Relaxed structures: amorphous SiO2/HfO2 with an oxide layer of 75% Nd and 25% W

Each slab has the added oxide between SiO2 below and HfO2 above. Learned potentials melted, quenched and relaxed it. DFT then relaxed only its middle, for up to 12 steps.

A slab (Hf24Nd6O111Si24W2), relaxed in r2SCAN:
167
Lattice="10.5 0 0 0 10.5 0 0 0 30" pbc="T T F"
O 4.976 3.59 5.409
O 7.311 4.863 5.46
O 5.118 6.359 5.469
O 6.064 8.851 5.521
O 5.819 0.955 5.61
O 8.28 0.032 5.741
O 8.697 2.614 5.715
O 0.345 1.408 5.787
O 3.318 1.573 5.887
Si 5.746 4.946 5.925
O 3.46 8.271 6.124
Si 6.719 10.214 6.146
Si 4.845 2.131 6.161
O 9.864 5.05 6.218
Si 5.002 7.804 6.199
Si 9.296 1.217 6.291
Si 8.514 4.124 6.272
Si 1.825 1.175 6.465
O 1.703 10.051 6.47
O 1.164 7.209 6.676
Si 2.095 8.552 6.951
Si 0.31 5.913 7.25
O 5.679 4.941 7.558
O 5.481 2.404 7.671
O 1.847 2.175 7.753
O 7.958 3.794 7.769
O 5.318 7.782 7.799
O 6.62 9.999 7.783
O 9.252 0.925 7.92
O 1.253 4.799 7.982
Si 6.4 3.652 8.242
O 9.771 6.56 8.275
O 2.117 8.838 8.549
Si 1.799 3.466 8.731
Si 5.643 9.071 8.732
O 8.858 8.914 8.949
O 4.357 10.012 9.05
Si 8.98 0.085 9.28
O 0.323 3.108 9.442
Si 9.573 7.553 9.515
O 6.57 3.277 9.815
Si 2.987 9.415 9.775
O 7.604 0.694 9.958
O 2.755 3.765 9.984
O 6.068 8.353 10.135
O 10.175 0.657 10.313
O 0.414 7.929 10.351
O 8.638 6.697 10.479
Si 7.322 2.126 10.706
Si 10.328 2.277 10.708
O 3.035 7.992 10.698
O 2.545 0.011 10.835
O 8.807 2.626 11.209
O 1.465 5.732 11.273
Si 1.612 7.362 11.289
Si 2.03 4.197 11.431
Si 5.769 7.712 11.6
O 5.025 6.247 11.694
O 0.958 2.929 11.829
O 6.311 1.834 11.943
Si 8.541 6.537 12.08
O 7.209 7.469 12.352
O 3.245 4.347 12.459
O 8.439 5.028 12.483
O 5.192 8.815 12.618
O 1.577 8.104 12.763
Si 4.504 5.275 12.916
O 9.72 7.346 12.854
Nd 3.257 9.98 12.889
Si 5.462 2.35 13.238
O 5.57 4.025 13.181
O 4.04 1.628 13.482
O 8.929 9.78 13.513
W 10.432 8.868 13.777
O 1.077 10.361 13.894
O 4.306 6.134 14.25
O 1.176 4.363 14.305
Nd 7.776 4.163 14.366
Nd 6.996 8.675 14.425
O 6.341 2.079 14.57
Nd 1.155 2.138 14.81
O 7.569 6.512 14.856
O 9.148 2.331 15.244
O 10.267 8.323 15.416
O 4.964 9.348 15.362
Si 0.788 5.015 15.702
O 9.658 5.207 15.793
O 2.738 1.06 16.131
Nd 5.038 1.031 16.195
Nd 4.173 7.267 16.172
O 1.632 6.269 16.355
O 7.808 10.437 16.397
O 6.804 4.712 16.526
O 1.125 3.738 16.74
O 0.042 0.838 16.758
W 8.747 1.526 16.794
Hf 8.12 6.181 16.751
O 7.03 7.9 16.872
O 2.4 8.677 16.899
O 7.187 2.333 17.222
Hf 1.748 10.456 17.447
O 4.634 2.639 18.085
O 4.679 5.838 18.114
Hf 1.246 7.366 18.09
Hf 7.131 9.375 18.118
O 9.551 2.742 18.178
O 9.947 6.233 18.229
Hf 6.063 4.118 18.317
O 5.243 9.736 18.284
O 0.289 9.18 18.385
Hf 0.736 4.067 18.675
O 7.437 5.674 18.808
O 8.336 0.411 18.94
O 2.784 0.383 19.096
O 1.926 5.637 19.127
O 2.749 7.957 19.395
O 1.908 2.862 19.533
O 8.062 8.259 19.519
O 7.081 3.134 19.764
Hf 3.777 2.324 19.851
Hf 3.805 6.145 19.862
Hf 4.055 9.479 19.924
Hf 8.781 2.332 19.998
Hf 8.895 6.252 19.969
Hf 9.64 9.528 19.973
O 4.646 4.24 20.306
O 9.858 4.272 20.31
O 4.923 0.759 20.531
O 10.249 0.84 20.544
O 5.022 7.719 20.483
O 10.354 7.665 20.513
O 3.74 2.499 22.111
O 8.991 2.495 22.11
O 3.742 5.992 22.106
O 8.99 5.997 22.106
O 3.74 9.508 22.103
O 8.988 9.507 22.102
O 1.015 2.497 22.309
O 6.266 2.494 22.3
O 1.012 5.994 22.303
O 6.264 5.99 22.307
O 1.013 9.498 22.299
O 6.262 9.493 22.303
Hf 5.147 0.744 22.592
Hf 10.397 0.747 22.594
Hf 5.147 4.24 22.597
Hf 10.399 4.244 22.598
Hf 5.153 7.742 22.593
Hf 10.4 7.747 22.59
Hf 2.484 2.495 23.697
Hf 7.73 2.491 23.692
Hf 2.485 5.994 23.689
Hf 7.735 5.991 23.691
Hf 2.484 9.499 23.687
Hf 7.735 9.496 23.689
O 1.331 0.744 24.121
O 3.773 0.747 24.065
O 6.58 0.744 24.118
O 9.022 0.743 24.067
O 1.334 4.248 24.123
O 3.775 4.246 24.069
O 6.583 4.239 24.122
O 9.023 4.246 24.066
O 1.338 7.747 24.112
O 3.777 7.748 24.059
O 6.588 7.742 24.118
O 9.027 7.748 24.059

A slab (Hf24Nd6O111Si24W2), relaxed in r2SCAN:
167
Lattice="10.5 0 0 0 10.5 0 0 0 31" pbc="T T F"
O 4.485 0.013 5.381
O 4.401 7.62 5.444
O 4.502 2.638 5.927
O 2.312 8.982 6.021
Si 3.951 9.093 5.98
O 3.802 5.15 6.123
Si 5.057 1.201 6.378
O 6.688 1.162 6.543
Si 4.222 6.594 6.724
O 2.048 3.235 6.755
Si 3.596 3.694 6.772
O 0.42 6.954 7.158
Si 1.615 8.083 7.23
O 8.996 0.065 7.43
O 10.227 4.294 7.381
O 4.698 9.013 7.444
O 5.656 6.439 7.467
O 2.917 7.122 7.639
O 8.428 6.353 7.656
Si 7.608 0.792 7.859
O 4.47 0.941 7.895
Si 0.862 3.185 7.856
Si 9.959 5.845 7.897
O 0.477 1.61 8.038
O 0.916 9.347 8.031
Si 10.395 0.1 8.292
O 4.059 3.789 8.319
Si 6.963 6.134 8.359
O 6.933 4.547 8.649
Si 5.059 10.08 8.591
O 8.03 2.126 8.73
O 6.671 10.283 8.758
O 1.39 3.783 9.282
O 10.348 5.962 9.456
Si 7.386 3.307 9.601
O 7.158 7.039 9.705
Si 3.815 4.589 9.831
O 9.858 10.325 9.789
O 2.617 5.747 9.896
O 4.433 9.617 9.988
Si 1.121 5.15 10.145
O 5.12 5.598 10.246
O 6.205 2.635 10.52
O 8.441 3.884 10.71
Nd 9.222 8.482 10.766
Si 6.205 6.522 10.96
O 3.642 3.724 11.142
O 0.783 7.965 11.063
Si 4.492 8.918 11.447
O 0.604 4.98 11.623
O 5.762 7.922 11.583
O 3.233 8.032 11.8
O 7.247 5.833 12.002
Si 6.348 2.154 12.072
O 7.454 0.974 12.161
Si 8.103 4.43 12.203
Si 1.719 7.891 12.327
O 4.676 10.028 12.561
O 4.881 1.989 12.765
O 10.121 0.625 12.905
O 2.338 0.906 12.884
O 6.994 3.424 12.918
O 8.452 9.201 12.912
O 9.605 6.868 12.97
Si 8.527 0.318 13.248
O 9.307 4.429 13.243
Si 0.322 5.376 13.231
O 1.692 6.523 13.216
Si 3.921 0.729 13.32
Nd 3.684 4.266 13.353
O 1.345 9.047 13.446
Si 1.039 0.168 13.591
O 1.344 4.03 13.792
O 5.006 6.062 14.02
W 8.456 7.521 14.262
O 6.648 8.202 14.401
O 8.101 0.876 14.701
O 3.999 0.647 14.865
Si 5.316 7.368 14.868
O 0.198 5.731 14.968
O 8.03 6.034 15.129
O 0.907 0.347 15.179
O 5.13 3.524 15.352
O 4.004 8.19 15.368
O 9.382 8.429 15.436
O 2.853 5.241 15.516
Nd 7.776 3.379 15.563
W 1.116 4.156 15.724
O 10.17 3.038 15.783
Nd 1.68 7.404 15.885
O 2.228 2.747 16.133
O 5.796 6.855 16.439
Hf 4.604 5.022 16.533
Nd 4.356 1.625 16.803
Nd 7.846 10.144 16.785
Hf 0.788 1.311 16.916
O 5.587 10.073 16.91
O 1.012 5.117 17.307
O 7.854 2.045 17.385
O 6.604 4.587 17.354
Hf 4.706 8.434 17.48
O 3.256 6.909 17.645
O 9.95 0.112 17.849
O 2.404 0.721 17.889
O 4.219 3.808 18.014
O 0.993 8.233 17.999
Hf 7.416 6.361 18.136
O 8.598 8.071 18.143
O 0.126 2.657 18.29
O 8.982 5.295 18.545
O 6.05 7.815 18.816
O 7.641 0.066 19.114
O 4.847 1.249 19.103
Hf 0.186 4.583 19.142
Hf 8.949 1.738 19.21
Hf 5.842 3.697 19.216
O 3.768 9.017 19.185
Hf 10.005 8.991 19.225
Hf 2.323 7.506 19.436
Hf 2.961 0.338 19.809
O 6.468 5.523 19.797
O 0.59 6.55 20.13
O 7.081 2.431 20.247
O 3.783 6.211 20.298
O 9.844 0.328 20.422
Hf 6.239 0.441 20.45
O 9.674 3.304 20.45
O 1.483 9.243 20.4
O 1.703 4.254 20.564
Hf 5.521 7.389 20.763
O 4.692 3.535 20.892
O 1.877 1.508 21.038
O 9.51 8.335 21.333
O 6.668 9.092 21.28
O 4.282 0.458 21.383
Hf 3.233 4.869 21.779
Hf 0.593 3.088 21.899
O 4.099 8.221 21.871
Hf 0.219 6.709 22.247
Hf 0.093 10.099 22.209
O 6.652 6.765 22.312
O 6.768 1.045 22.405
Hf 5.937 3.153 22.434
O 2.223 6.416 22.55
Hf 3.126 1.325 22.785
O 10.316 4.749 22.831
O 10.275 1.581 22.928
Hf 7.989 8.368 22.866
O 2.374 3.253 22.957
O 7.796 3.456 23.123
O 5.008 4.877 23.059
O 1.841 10.38 23.088
O 0.754 8.29 23.336
Hf 2.846 8.448 23.34
O 8.931 10.047 23.484
O 4.843 2.067 23.609
O 9.052 6.79 23.572
Hf 5.882 0.132 24.022
Hf 8.564 1.705 24.043
O 3.963 10.181 24.041
Hf 5.65 6.59 24.082
O 6.448 8.66 24.192
Hf 8.689 4.832 24.257
O 3.896 7.321 24.584
O 7.035 5.591 25.056
O 7.122 1.013 25.213
O 9.287 3.177 25.162

A slab (Hf24Nd6O111Si24W2), relaxed in r2SCAN:
167
Lattice="10.5 0 0 0 10.5 0 0 0 30" pbc="T T F"
O 0.985 2.749 5.323
O 1.237 5.369 5.45
O 4.037 5.784 5.521
O 2.121 0.061 5.697
O 10.129 0.573 5.698
O 2.299 7.861 5.675
O 9.185 4.072 5.906
Si 1.067 1.28 6.032
Si 0.334 4.105 6.02
O 6.572 4.59 6.009
Si 2.515 6.272 5.998
O 8.583 8.67 6.002
O 7.373 2.01 6.085
O 6.233 7.219 6.069
Si 5.492 5.781 6.335
Si 7.741 3.559 6.537
O 6.373 9.893 6.542
Si 1.964 9.177 6.572
Si 9.562 9.841 6.61
Si 7.108 8.425 6.701
Si 7.122 0.737 7.1
O 0.416 9.106 7.122
O 8.574 0.166 7.627
O 1.441 1.63 7.601
O 0.587 4.054 7.621
O 2.531 6.176 7.616
O 5.068 5.57 7.895
O 2.905 9.26 7.898
O 7.752 3.458 8.192
O 3.155 3.699 8.166
Si 1.657 3.068 8.337
O 7.347 8.009 8.261
O 6.284 1.317 8.357
Si 3.575 5.255 8.45
Si 6.932 2.545 9.249
Si 2.478 9.454 9.433
O 9.486 8.319 9.688
O 1.56 0.221 9.8
Si 7.912 7.964 9.771
O 1.55 2.781 9.945
O 3.356 5.581 9.993
O 1.606 8.219 9.969
O 5.917 3.498 10.131
O 3.904 9.601 10.169
O 7.912 1.929 10.389
O 7.96 6.566 10.639
O 6.9 8.891 10.66
Si 0.197 8.157 10.762
Si 1.655 1.432 10.873
O 5.73 0.801 11.069
O 5.128 7.036 11.171
Si 4.351 0.052 11.387
Si 3.95 5.97 11.428
O 0.358 6.736 11.54
O 3.136 1.125 11.634
Si 7.165 1.269 11.689
Si 5.916 3.838 11.729
Si 5.923 8.286 11.827
O 0.428 1.416 11.905
O 10.37 9.276 11.878
O 4.517 4.568 12.083
Si 7.786 6.298 12.235
O 7.041 4.855 12.289
O 2.895 6.747 12.357
O 8.158 0.392 12.531
O 4.917 9.411 12.481
O 6.52 2.554 12.595
Si 1.353 6.406 12.783
O 6.917 7.54 12.896
O 1.456 4.8 13.078
W 10.191 0.122 13.226
O 8.956 5.959 13.258
O 1.355 10.378 13.8
O 0.994 7.237 14.124
Nd 8.439 3.689 14.244
O 9.668 1.608 14.305
O 9.517 9.453 14.536
Si 1.421 4.349 14.642
O 1.907 2.733 14.688
O 10.411 4.571 15.097
Nd 9.437 6.827 15.328
O 2.427 5.17 15.601
Nd 1.916 8.905 15.575
O 3.36 0.442 15.867
O 5.38 5.193 15.913
O 8.086 5.069 16.008
O 7.182 2.034 16.098
Nd 9.083 0.524 16.297
W 2.061 1.786 16.251
O 0.919 0.312 16.475
Nd 5.521 0.522 16.707
Hf 3.857 5.774 16.793
O 3.655 7.819 16.833
O 0.179 8.045 16.918
O 0.585 2.732 16.956
O 7.42 9.431 17.021
O 3.36 2.791 17.062
Nd 6.709 3.992 17.357
O 4.543 4.69 18.439
O 9.153 1.36 18.56
Hf 7.039 8.355 18.639
O 5.257 9.63 18.572
O 5.31 1.794 18.686
O 2.096 6.722 18.721
O 5.482 7.043 18.682
O 1.974 9.276 18.702
O 2.03 1.477 18.8
O 8.816 7.275 18.804
Hf 0.17 2.75 18.905
Hf 0.39 7.964 18.859
Hf 3.711 8.262 18.96
Hf 3.584 2.955 19.191
O 1.775 3.977 19.292
O 9.62 4.328 19.315
O 7.061 4.687 19.656
O 10.439 9.601 20.096
O 7.319 9.691 20.063
Hf 5.418 5.633 20.249
Hf 8.718 5.796 20.248
Hf 1.885 0.154 20.262
Hf 5.449 0.461 20.253
Hf 8.859 0.491 20.326
Hf 2.128 5.579 20.374
O 3.696 9.684 20.496
O 3.813 4.38 20.745
O 0.232 6.67 20.651
O 3.699 6.981 20.698
O 7.159 1.596 20.821
O 0.178 1.68 20.752
O 3.716 1.664 20.791
O 7.061 6.964 20.812
O 1.916 0.495 22.422
O 5.425 0.499 22.42
O 8.926 0.498 22.416
O 1.914 5.747 22.424
O 5.423 5.752 22.42
O 8.921 5.752 22.427
O 1.919 3.019 22.622
O 5.422 3.023 22.612
O 8.92 3.026 22.614
O 1.929 8.272 22.619
O 5.428 8.275 22.611
O 8.931 8.273 22.619
Hf 0.168 1.905 22.905
Hf 3.671 1.908 22.908
Hf 7.173 1.907 22.901
Hf 0.178 7.156 22.913
Hf 3.678 7.159 22.906
Hf 7.178 7.158 22.907
Hf 1.92 4.491 24.008
Hf 5.423 4.493 24.002
Hf 8.92 4.492 24.007
Hf 1.929 9.741 24.008
Hf 5.431 9.741 24.003
Hf 8.931 9.744 24.003
O 0.172 0.53 24.377
O 3.674 0.532 24.376
O 7.182 0.532 24.371
O 0.166 3.339 24.434
O 3.674 3.343 24.433
O 7.17 3.342 24.43
O 0.172 5.78 24.384
O 3.67 5.783 24.374
O 7.169 5.784 24.379
O 0.182 8.588 24.44
O 3.684 8.591 24.434
O 7.177 8.591 24.432

A slab (Hf24Nd6O111Si24W2), relaxed in r2SCAN:
167
Lattice="10.5 0 0 0 10.5 0 0 0 30" pbc="T T F"
O 5.09 1.649 5.395
O 2.459 2.173 5.41
O 3.092 10.142 5.377
O 7.808 2.2 5.66
O 2.63 7.328 5.684
Si 3.602 1.123 5.88
O 6.095 4.151 5.921
O 10.441 2.784 5.974
O 9.418 0.23 6.138
Si 6.279 2.517 6.111
O 2.141 4.635 6.068
O 0.182 6.115 6.13
Si 3.26 8.761 6.227
Si 1.507 3.139 6.307
Si 9.194 1.832 6.436
Si 1.749 6.162 6.46
O 4.846 8.746 6.451
O 8.343 5.433 6.567
O 9.32 8.074 6.694
Si 6.777 5.261 6.912
O 6.265 6.781 6.867
O 7.219 9.412 6.989
Si 9.443 6.507 7.066
Si 8.832 9.543 7.09
Si 6.088 8.315 7.357
O 3.617 1.126 7.511
O 6.202 2.205 7.71
O 2.619 8.9 7.705
O 1.699 2.822 7.902
O 8.988 1.961 8.061
O 1.749 6.509 8.068
O 6.53 4.688 8.411
Si 3.077 2.262 8.538
O 4.138 3.494 8.638
O 9.324 9.931 8.589
O 9.465 6.393 8.697
Si 5.746 3.326 8.788
Si 2.61 7.685 8.78
O 5.972 8.357 8.99
O 3.969 6.852 9.093
Si 9.165 0.904 9.3
O 3.039 1.447 9.93
Si 0.063 6.572 9.911
O 1.385 7.728 9.925
Si 4.82 7.923 10.017
O 7.841 0.811 10.225
O 10.414 1.253 10.241
O 0.5 5.035 10.206
O 6.187 2.873 10.256
O 5.234 0.377 10.368
O 3.631 9.013 10.411
Si 6.436 1.363 10.791
Si 3.602 0.221 10.936
O 9.89 7.288 11.187
O 5.51 7.357 11.364
O 1.92 0.093 11.518
Si 0.896 1.407 11.537
O 1.498 2.937 11.536
Si 1.189 4.555 11.623
O 2.232 5.728 11.943
Nd 7.893 7.936 12.094
Nd 1.632 7.911 12.304
O 6.466 1.472 12.414
O 4.097 0.29 12.556
O 0.069 4.629 12.804
O 0.034 1.25 12.927
O 8.236 5.884 12.918
Si 5.036 6.944 12.946
O 8.858 9.673 12.924
O 5.076 5.336 12.994
Si 5.07 1.344 13.299
O 4.3 2.782 13.256
O 3.658 7.648 13.392
Si 9.673 0.183 13.828
O 6.159 7.651 13.864
O 8.368 3.432 13.989
Si 4.602 4.177 14.047
W 9.242 4.981 14.055
O 0.107 7.234 14.071
O 5.664 1.013 14.767
O 3.257 4.728 14.751
O 0.24 9.887 14.785
O 8.807 1.014 14.935
O 5.807 3.845 15.087
Hf 7.153 2.368 15.199
O 0.277 4.212 15.362
O 8.655 5.832 15.538
W 0.467 8.072 15.635
Nd 4.422 8.016 15.722
O 2.178 8.513 15.65
Hf 1.993 4.867 16.228
Nd 10.482 2.155 16.333
O 0.703 6.528 16.63
O 8.184 2.752 16.803
O 2.262 2.958 16.824
O 9.638 8.535 16.846
O 3.509 6.268 16.991
O 4.3 9.539 17.302
Nd 8.787 6.203 17.772
Nd 8.45 9.879 18.314
O 9.779 1.339 18.419
O 9.862 4.185 18.371
O 7.216 7.938 18.443
O 1.847 4.738 18.549
O 1.835 0.961 18.568
O 7.061 1.173 18.633
Hf 2.921 2.821 18.738
O 7.218 4.605 18.653
Hf 8.329 2.863 18.899
O 2.292 8.117 18.854
Hf 3.303 9.991 18.876
Hf 3.203 6.221 18.955
O 4.279 1.424 19.247
O 4.276 4.256 19.281
O 10.125 6.519 19.746
O 4.898 6.624 19.885
O 10.077 9.656 19.902
Hf 0.486 1.049 20.119
Hf 0.422 4.588 20.079
O 4.855 9.583 20.104
Hf 5.946 0.909 20.218
Hf 6.013 4.787 20.176
Hf 0.81 8.091 20.242
Hf 6.277 8.062 20.181
O 9.764 2.824 20.489
O 1.852 2.86 20.485
O 6.896 2.854 20.612
O 7.321 9.85 20.641
O 1.987 6.265 20.697
O 1.974 9.932 20.707
O 7.264 6.338 20.762
O 0.777 1.1 22.312
O 6.027 1.095 22.323
O 0.773 4.596 22.312
O 6.023 4.59 22.325
O 0.775 8.098 22.314
O 6.024 8.086 22.325
O 3.307 1.095 22.507
O 8.555 1.093 22.517
O 3.303 4.599 22.51
O 8.55 4.59 22.525
O 3.304 8.097 22.509
O 8.553 8.092 22.52
Hf 2.189 2.846 22.791
Hf 7.438 2.84 22.812
Hf 2.188 6.347 22.793
Hf 7.438 6.341 22.811
Hf 2.189 9.847 22.793
Hf 7.441 9.842 22.807
Hf 4.773 1.093 23.904
Hf 10.03 1.094 23.902
Hf 4.771 4.594 23.906
Hf 10.03 4.591 23.904
Hf 4.771 8.093 23.906
Hf 10.028 8.093 23.903
O 0.825 2.846 24.269
O 3.626 2.846 24.32
O 6.068 2.84 24.284
O 8.883 2.84 24.337
O 0.824 6.344 24.27
O 3.626 6.347 24.325
O 6.069 6.339 24.284
O 8.884 6.344 24.334
O 0.824 9.849 24.268
O 3.625 9.845 24.328
O 6.068 9.843 24.275
O 8.882 9.845 24.334

A slab (Hf24Nd6O111Si24W2), relaxed in r2SCAN:
167
Lattice="10.5 0 0 0 10.5 0 0 0 30" pbc="T T F"
O 4.387 8.602 5.313
O 2.157 7.042 5.453
O 7.006 9.18 5.478
O 1.742 9.541 5.531
O 4.971 0.527 5.723
O 9.665 8.575 5.74
Si 2.89 8.423 5.888
Si 5.517 9.542 6.03
O 10.315 5.756 6.133
O 5.868 2.868 6.168
O 2.182 4.626 6.192
O 7.888 6.806 6.237
O 10.125 0.453 6.261
O 8.047 4.34 6.337
Si 8.16 8.385 6.312
Si 1.388 6 6.43
Si 0.329 9.527 6.351
O 3.144 2.26 6.476
Si 4.702 1.822 6.634
O 0.4 2.81 6.651
Si 8.85 5.644 6.801
Si 1.938 3.24 6.955
Si 7.188 3.207 7.059
Si 9.874 1.693 7.232
O 8.286 2.009 7.215
O 3.113 8.473 7.505
O 5.635 9.435 7.643
O 8.072 8.752 7.906
O 0.643 9.047 7.888
O 1.496 6.551 7.962
O 4.987 1.571 8.227
O 8.966 5.626 8.425
Si 1.843 8.073 8.43
O 1.97 3.516 8.54
O 6.578 3.609 8.529
O 10.328 1.296 8.717
Si 6.776 9.222 8.77
Si 5.535 2.658 9.333
O 7.267 0.034 9.536
Si 2.659 3.198 9.945
O 4.236 3.431 9.865
O 6.049 8.241 9.853
Si 9.095 5.61 10.032
O 2.096 8.208 9.996
Si 0.516 1.271 10.188
O 2.116 1.681 10.235
O 0.151 5.959 10.396
O 6.232 2.081 10.651
O 8.766 4.197 10.775
O 8.121 6.653 10.788
O 0.33 10.32 10.875
Si 6.848 0.632 10.99
O 2.205 4.32 11.003
O 10.375 2.333 11.193
Si 5.567 8.608 11.361
Si 1.131 5.371 11.538
Si 2.507 8.031 11.521
O 5.593 10.206 11.547
O 4.091 8.029 11.703
O 8.047 0.618 11.997
Si 9.567 3.457 11.982
O 1.925 6.649 12.189
Si 7.416 6.544 12.261
O 6.561 7.918 12.423
Si 0.407 9.938 12.448
O 1.927 9.18 12.543
O 0.216 4.535 12.596
O 6.674 5.226 12.703
O 9.935 8.68 12.796
O 8.894 2.985 13.35
O 0.201 0.578 13.521
O 8.573 6.623 13.456
Si 9.425 7.85 14.101
Nd 8.005 0.61 14.225
O 6.416 2.527 14.568
Nd 7.623 4.543 14.65
O 3.584 1.955 14.652
Nd 2.33 7.984 14.798
Nd 0.579 2.446 14.899
O 3.846 6.192 14.895
O 0.199 7.131 14.858
O 5.66 0.026 15.077
O 8.588 8.837 15.067
W 5.098 1.649 15.499
O 9.714 4.039 15.822
O 2.156 9.918 15.78
O 9.247 1.419 15.9
O 1.902 4.628 16.079
O 8.45 6.148 16.29
O 4.702 3.984 16.366
W 3.58 5.389 16.445
Hf 0.017 5.736 16.539
O 2.135 6.933 16.979
O 6.378 1.953 17.116
O 4.029 1.421 17.17
O 1.21 2.103 17.153
Nd 8.253 8.079 17.294
Hf 2.257 0.413 17.382
O 4.718 6.6 17.407
Nd 8.658 2.524 17.746
O 10.288 7.396 17.754
O 0.034 4.619 18.414
O 0.602 9.96 18.412
Hf 5.077 2.69 18.514
O 6.735 3.882 18.646
O 3.348 4.221 18.552
O 6.515 8.926 18.618
O 3.316 9.434 18.576
Hf 1.421 8.031 18.752
Hf 1.462 3.144 18.887
Hf 4.795 7.877 18.945
O 8.36 0.684 19.133
O 2.772 1.64 19.383
O 8.31 6.343 19.56
O 3.024 7.046 19.599
O 0.038 2.012 19.706
O 5.37 1.136 19.825
Hf 10.216 0.113 20.148
Hf 6.905 10.241 20.108
Hf 6.92 5.069 20.213
Hf 10.032 5.516 20.215
O 5.364 6.416 20.159
O 0.555 7.145 20.244
Hf 3.49 0.068 20.333
Hf 3.519 5.266 20.318
O 5.038 3.92 20.7
O 1.632 4.298 20.659
O 5.021 9.207 20.729
O 1.631 9.651 20.711
O 8.61 4.066 20.803
O 8.65 9.359 20.78
O 3.347 0.021 22.385
O 6.841 0.025 22.387
O 10.348 0.026 22.384
O 3.34 5.276 22.39
O 6.842 5.273 22.389
O 10.34 5.275 22.388
O 3.343 2.748 22.575
O 6.838 2.747 22.58
O 10.341 2.75 22.582
O 3.341 7.996 22.585
O 6.845 7.995 22.577
O 10.337 7.999 22.583
Hf 1.592 3.865 22.868
Hf 5.09 3.867 22.87
Hf 8.589 3.865 22.87
Hf 1.59 9.112 22.868
Hf 5.094 9.113 22.869
Hf 8.59 9.115 22.868
Hf 3.344 1.277 23.966
Hf 6.84 1.279 23.971
Hf 10.342 1.277 23.968
Hf 3.338 6.527 23.975
Hf 6.841 6.529 23.972
Hf 10.336 6.527 23.973
O 1.588 5.231 24.344
O 5.088 5.235 24.345
O 8.589 5.235 24.344
O 1.595 10.482 24.339
O 5.095 10.484 24.341
O 8.595 10.488 24.336
O 1.595 2.423 24.392
O 5.089 2.428 24.398
O 8.589 2.428 24.397
O 1.585 7.674 24.398
O 5.094 7.676 24.396
O 8.587 7.679 24.403
